Relaxed point defects in NaLa4Pd15 (P4/mmm)

Each is one defect in a periodic cell, named by the atoms that it adds and removes. Nearby atoms may have rearranged, and its site needn't be the most stable one. Unless it was free, the lattice is the bulk crystal's, which may come from another functional.

One interstitial H atom (HLa16Na4Pd60, net moment 1.1 μB), relaxed in r2SCAN with the lattice free:
81
Lattice="-4.1872 -4.1872 0 -8.3754 0.0009 0 20.9384 -0.0023 -41.1377" pbc="T T T"
Na 8.379 -4.188 -39.29
Pd 10.479 -2.087 -39.255
Pd 14.646 -2.108 -39.287
Na 16.747 -0.008 -39.295
Pd 14.655 -4.183 -37.396
Pd 12.572 -2.1 -37.396
Pd 16.746 -2.098 -37.398
Pd 14.656 -0.009 -37.398
La 12.562 -0.004 -35.372
La 16.75 -0.005 -35.371
Pd 10.469 -2.097 -35.311
Pd 14.657 -2.098 -35.31
Pd 8.375 -2.098 -33.216
Pd 12.563 -2.098 -33.216
Pd 10.469 -0.004 -33.216
Pd 14.656 -0.004 -33.216
Pd 6.281 -2.097 -31.121
Pd 10.469 -2.098 -31.121
La 8.375 -0.004 -31.125
La 12.562 -0.004 -31.125
Pd 8.375 -2.098 -29.01
Pd 12.563 -2.098 -29.01
Pd 10.468 -0.004 -29.01
Pd 14.656 -0.004 -29.01
Pd 6.281 -2.097 -26.898
Pd 10.469 -2.098 -26.898
La 8.375 -0.004 -26.902
La 12.562 -0.004 -26.902
Pd 4.187 -2.097 -24.794
Pd 8.375 -2.098 -24.794
Pd 6.281 -0.004 -24.794
Pd 10.468 -0.004 -24.794
Pd 2.093 -2.097 -22.686
Pd 6.281 -2.097 -22.686
La 4.187 -0.003 -22.687
La 8.375 -0.004 -22.687
Pd 4.187 -2.097 -20.577
Pd 8.375 -2.098 -20.577
Pd 6.281 -0.004 -20.577
Pd 10.468 -0.004 -20.577
Pd 2.093 -2.097 -18.467
Pd 6.281 -2.097 -18.468
La 4.187 -0.003 -18.467
La 8.375 -0.004 -18.467
Pd -0.001 -2.097 -16.36
Pd 4.187 -2.097 -16.36
Pd 2.093 -0.003 -16.36
Pd 6.281 -0.004 -16.36
Pd -2.094 -2.097 -14.255
Pd 2.093 -2.097 -14.255
La -0.001 -0.003 -14.251
La 4.187 -0.003 -14.251
Pd -4.188 -2.096 -12.143
Pd -0.001 -2.097 -12.143
Pd -2.095 -0.003 -12.143
Pd 2.093 -0.003 -12.143
Pd -2.094 -2.096 -10.032
Pd 2.093 -2.097 -10.032
La -0.001 -0.003 -10.029
La 4.187 -0.003 -10.029
Pd -4.188 -2.096 -7.937
Pd 0 -2.097 -7.938
Pd -2.094 -0.002 -7.938
Pd 2.093 -0.003 -7.937
Pd -6.281 -2.095 -5.844
Pd -2.094 -2.096 -5.842
La -4.188 -0.002 -5.783
La -0.001 -0.003 -5.781
Pd -6.284 -4.181 -3.758
Pd -8.367 -2.098 -3.758
Pd -4.193 -2.096 -3.756
Pd -6.282 -0.007 -3.756
Na -4.184 -4.187 -1.864
Pd -6.292 -2.106 -1.867
Pd -2.084 -2.086 -1.899
Na -4.191 -0.005 -1.858
Pd -10.471 -4.13 -0.008
Pd -8.411 -2.09 -0.008
Pd -4.129 -2.098 -0.008
H -6.014 -1.828 -0.008
Pd -2.089 -0.038 -0.008
